Relaxed crystal structures

Na3FeF6 (P21/c), relaxed in PBE:
{"group": "P2_1/c", "cell": {"a": 5.581, "b": 5.825, "c": 9.81, "beta": 124.31}, "sites": [["Na", "2a", 0, 0, 0], ["Na", "4e", 0.2258, 0.0569, 0.7428], ["Fe", "2d", 0.5, 0, 0.5], ["F", "4e", 0.1612, 0.1782, 0.4479], ["F", "4e", 0.2564, 0.7216, 0.4249], ["F", "4e", 0.3941, 0.0602, 0.2745]]}

NaMnCrF6 (R-3), relaxed in PBE:
{"group": "R-3", "cell": {"a": 5.585, "c": 27.193}, "sites": [["Cr", "3a", 0, 0, 0], ["Cr", "3b", 0, 0, 0.5], ["Mn", "6c", 0, 0, 0.2443], ["Na", "6c", 0, 0, 0.382], ["F", "18f", 0.9172, 0.6726, 0.0385], ["F", "18f", 0.4041, 0.9688, 0.1233]]}

NaCuFeF6 (C2/c), relaxed in PBE:
{"group": "C2/c", "cell": {"a": 5.349, "b": 9.321, "c": 9.097, "beta": 93.44}, "sites": [["Cu", "4a", 0, 0, 0], ["Fe", "4e", 0, 0.6807, 0.25], ["Na", "4e", 0, 0.3475, 0.25], ["F", "8f", 0.3121, 0.0342, 0.1243], ["F", "8f", 0.7807, 0.1695, 0.1353], ["F", "8f", 0.3753, 0.3422, 0.1231]]}
